Relaxed structures: Zr5SnSb2

In Zr5SnSb2, one Sn atom in 4 was replaced by Zn or In. All runs used one cell of 32 atoms, in which the atoms and the lattice relaxed.

Zr5SnSb2 (C2/c), relaxed in r2SCAN:
{"group": "C2/c", "cell": {"a": 12.567, "b": 11.215, "c": 5.675, "beta": 116.81}, "sites": [["Sb", "8f", 0.1634, 0.3366, 0.6641], ["Sn", "4e", 0, 0.0003, 0.75], ["Zr", "4e", 0, 0.4995, 0.25], ["Zr", "8f", 0.0771, 0.2214, 0.0777], ["Zr", "8f", 0.2214, 0.0771, 0.7204]]}

Zr5SnSb2 (C2/c), relaxed in PBEsol:
{"group": "C2/c", "cell": {"a": 12.44, "b": 11.114, "c": 5.594, "beta": 116.7}, "sites": [["Sb", "8f", 0.1637, 0.3362, 0.6643], ["Sn", "4e", 0, 0.0002, 0.75], ["Zr", "4e", 0, 0.4996, 0.25], ["Zr", "8f", 0.0772, 0.2216, 0.0777], ["Zr", "8f", 0.2217, 0.0772, 0.7209]]}

Zr5SnSb2 (C2/c), relaxed in HSE06:
{"group": "C2/c", "cell": {"a": 12.509, "b": 11.157, "c": 5.663, "beta": 116.88}, "sites": [["Sb", "8f", 0.1632, 0.3368, 0.6633], ["Sn", "4e", 0, 0, 0.75], ["Zr", "4e", 0, 0.4998, 0.25], ["Zr", "8f", 0.0769, 0.2213, 0.0769], ["Zr", "8f", 0.2213, 0.0769, 0.721]]}

Zn substituting for Sn in Zr5SnSb2 (C2/c), 1 in 4, relaxed in r2SCAN:
32
Lattice="5.5973 -5.5986 -2.8111 -5.5973 -5.5986 2.8111 -0.0041 0 -11.2526" pbc="T T T"
Sn 5.591 -5.597 -12.564
Sb 1.825 -7.42 -11.246
Zr 3.144 -4.736 -11.204
Zr 0.863 -2.47 -11.242
Zr -0.007 -5.595 -9.843
Zr 3.149 -6.466 -8.472
Zr 0.86 -8.75 -8.401
Sb -1.828 -7.429 -8.437
Zr -3.134 -4.729 -8.433
Sb 1.823 -3.776 -8.438
Zr -0.866 -2.449 -8.399
Zr -0.003 -5.602 -7.033
Zn -0.003 -0.002 -7.033
Zr -0.865 -8.75 -5.665
Zr 0.861 -2.449 -5.667
Sb 1.823 -7.429 -5.629
Zr -3.154 -6.466 -5.594
Zr 3.129 -4.729 -5.633
Sb -1.828 -3.776 -5.628
Zr 0.002 -5.595 -4.223
Zr -3.15 -4.736 -2.862
Zr 0.866 -8.726 -2.815
Sb -1.83 -7.42 -2.82
Zr 3.126 -6.463 -2.804
Sb 1.829 -3.767 -2.81
Zr -0.868 -2.47 -2.824
Sn -5.596 -5.597 -1.502
Zr -0.001 -5.602 -1.407
Sn -0.001 -0.002 -1.407
Zr -0.867 -8.726 0.002
Zr -3.127 -6.463 -0.009
Sb -1.83 -3.767 -0.003

Zn substituting for Sn in Zr5SnSb2 (C2/c), 1 in 4, relaxed in PBEsol:
32
Lattice="5.5496 -5.5509 -2.7685 -5.5496 -5.5509 2.7685 -0.0035 0 -11.0808" pbc="T T T"
Sn 5.543 -5.55 -12.37
Sb 1.814 -7.363 -11.077
Zr 0.853 -2.45 -11.069
Zr 3.114 -4.697 -11.033
Zr -0.007 -5.548 -9.691
Zr 0.851 -8.673 -8.274
Sb -1.819 -7.372 -8.31
Zr 3.121 -6.41 -8.343
Zr -3.106 -4.691 -8.3
Sb 1.812 -3.739 -8.31
Zr -0.858 -2.432 -8.269
Zr -0.002 -5.554 -6.925
Zn -0.002 -0.001 -6.925
Zr -0.856 -8.673 -5.577
Zr 3.101 -4.691 -5.55
Zr 0.854 -2.432 -5.582
Sb 1.815 -7.372 -5.541
Zr -3.125 -6.41 -5.507
Sb -1.817 -3.739 -5.541
Zr 0.003 -5.548 -4.16
Zr 0.857 -8.649 -2.775
Sb -1.818 -7.363 -2.774
Zr 3.096 -6.406 -2.761
Zr -3.118 -4.697 -2.817
Sb 1.818 -3.73 -2.768
Zr -0.857 -2.45 -2.782
Sn -5.547 -5.55 -1.481
Zr 0 -5.552 -1.385
Sn 0 -0.001 -1.385
Zr -0.858 -8.649 0.005
Zr -3.097 -6.406 -0.009
Sb -1.819 -3.73 -0.003

Zn substituting for Sn in Zr5SnSb2 (C2/c), 1 in 4, relaxed in HSE06:
32
Lattice="5.5736 -5.5731 -2.8079 -5.5736 -5.5731 2.8079 0.002 0 -11.2275" pbc="T T T"
Sn 5.572 -5.574 -12.544
Sb 1.821 -7.383 -11.224
Zr 3.13 -4.713 -11.192
Zr 0.866 -2.458 -11.222
Zr -0.001 -5.576 -9.821
Zr 3.134 -6.438 -8.453
Zr 0.862 -8.706 -8.391
Sb -1.811 -7.392 -8.411
Zr -3.116 -4.707 -8.409
Sb 1.816 -3.763 -8.425
Zr -0.859 -2.445 -8.384
Zr 0.001 -5.568 -7.017
Zn 0.001 0 -7.017
Zr 0.862 -2.445 -5.651
Zr -0.86 -8.706 -5.643
Sb 1.814 -7.392 -5.623
Zr -3.132 -6.438 -5.581
Zr 3.119 -4.707 -5.626
Sb -1.813 -3.763 -5.609
Zr 0.004 -5.576 -4.213
Zr 0.864 -8.684 -2.81
Sb -1.818 -7.383 -2.811
Zr 3.114 -6.435 -2.808
Zr -3.128 -4.713 -2.842
Sb 1.818 -3.754 -2.808
Zr -0.864 -2.458 -2.813
Sn -5.57 -5.574 -1.491
Sn 0 -11.145 -1.403
Zr 0 -5.571 -1.403
Zr -0.863 -8.684 0.003
Zr -3.113 -6.435 0.001
Sb -1.818 -3.754 0.001

In substituting for Sn in Zr5SnSb2 (C2/c), 1 in 4, relaxed in r2SCAN:
32
Lattice="5.61 -5.6103 -2.8353 -5.61 -5.6103 2.8353 -0.0005 0 -11.3423" pbc="T T T"
Sn 5.607 -5.61 -12.736
Sb 1.834 -7.441 -11.34
Zr 3.115 -4.739 -11.348
Zr 0.864 -2.48 -11.345
Zr -0.001 -5.611 -9.926
Zr 0.869 -8.728 -8.516
Sb -1.831 -7.443 -8.503
Zr 3.118 -6.479 -8.5
Zr -3.132 -4.744 -8.51
Sb 1.832 -3.777 -8.509
Zr -0.871 -2.495 -8.512
Zr 0 -5.607 -7.089
In 0 0.001 -7.089
Zr -0.869 -8.728 -5.662
Sb 1.83 -7.443 -5.675
Zr -3.119 -6.479 -5.678
Zr 3.132 -4.744 -5.668
Sb -1.833 -3.777 -5.669
Zr 0.87 -2.495 -5.666
Zr 0 -5.611 -4.252
Zr 0.866 -8.739 -2.83
Sb -1.834 -7.441 -2.838
Zr 3.129 -6.479 -2.839
Zr -3.116 -4.739 -2.83
Sb 1.833 -3.78 -2.835
Zr -0.865 -2.48 -2.832
Sn -5.608 -5.61 -1.442
Zr 0 -5.612 -1.418
Sn 0 -0.001 -1.418
Zr -0.866 -8.739 -0.006
Zr -3.129 -6.479 0.003
Sb -1.833 -3.78 -0.001

In substituting for Sn in Zr5SnSb2 (C2/c), 1 in 4, relaxed in PBEsol:
32
Lattice="5.5594 -5.5602 -2.7932 -5.5594 -5.5602 2.7932 -0.0017 0 -11.1763" pbc="T T T"
Sn 5.555 -5.56 -12.548
Sb 1.82 -7.379 -11.174
Zr 3.083 -4.697 -11.179
Zr 0.855 -2.459 -11.178
Zr -0.002 -5.559 -9.78
Zr 0.86 -8.648 -8.39
Sb -1.82 -7.381 -8.381
Zr 3.086 -6.421 -8.373
Zr -3.103 -4.703 -8.386
Sb 1.819 -3.739 -8.383
Zr -0.864 -2.476 -8.388
Zr -0.001 -5.559 -6.985
In -0.001 -0.001 -6.985
Zr -0.862 -8.648 -5.581
Sb 1.818 -7.381 -5.589
Zr -3.089 -6.421 -5.597
Zr 3.101 -4.703 -5.585
Sb -1.821 -3.739 -5.587
Zr 0.862 -2.476 -5.582
Zr 0 -5.559 -4.19
Zr 0.858 -8.659 -2.79
Sb -1.822 -7.379 -2.797
Zr 3.097 -6.421 -2.795
Zr -3.085 -4.697 -2.791
Sb 1.82 -3.741 -2.792
Zr -0.857 -2.459 -2.793
Sn -5.557 -5.56 -1.422
Zr 0 -5.564 -1.397
Sn 0 -0.001 -1.397
Zr -0.858 -8.659 -0.004
Zr -3.098 -6.421 0.001
Sb -1.82 -3.741 -0.002

In substituting for Sn in Zr5SnSb2 (C2/c), 1 in 4, relaxed in HSE06:
32
Lattice="5.5813 -5.5811 -2.8303 -5.5813 -5.5811 2.8303 0.0012 0 -11.3188" pbc="T T T"
Sb 1.823 -7.399 -11.317
Zr 3.099 -4.714 -11.328
Zr 0.861 -2.467 -11.324
Zr 0.001 -5.584 -9.905
Sn -0.001 -0.002 -9.881
Zr 0.865 -8.681 -8.503
Sb -1.817 -7.401 -8.481
Zr 3.102 -6.444 -8.484
Zr -3.115 -4.72 -8.491
Sb 1.821 -3.76 -8.494
Zr -0.864 -2.483 -8.493
In 0.001 -11.159 -7.074
Zr 0.001 -5.573 -7.074
Sb 1.819 -7.401 -5.667
Zr -3.101 -6.444 -5.665
Zr 3.117 -4.72 -5.658
Sb -1.82 -3.76 -5.654
Zr 0.865 -2.483 -5.655
Zr -0.863 -8.681 -5.646
Sn 0.002 -0.002 -4.268
Zr 0.001 -5.584 -4.243
Zr 0.86 -8.694 -2.825
Sb -1.822 -7.399 -2.831
Zr 3.113 -6.445 -2.836
Zr -3.098 -4.714 -2.82
Sb 1.821 -3.764 -2.831
Zr -0.859 -2.467 -2.824
Zr 0 -5.581 -1.415
Sn 0 0 -1.415
Zr -0.86 -8.694 -0.005
Zr -3.113 -6.445 0.007
Sb -1.82 -3.764 0.001
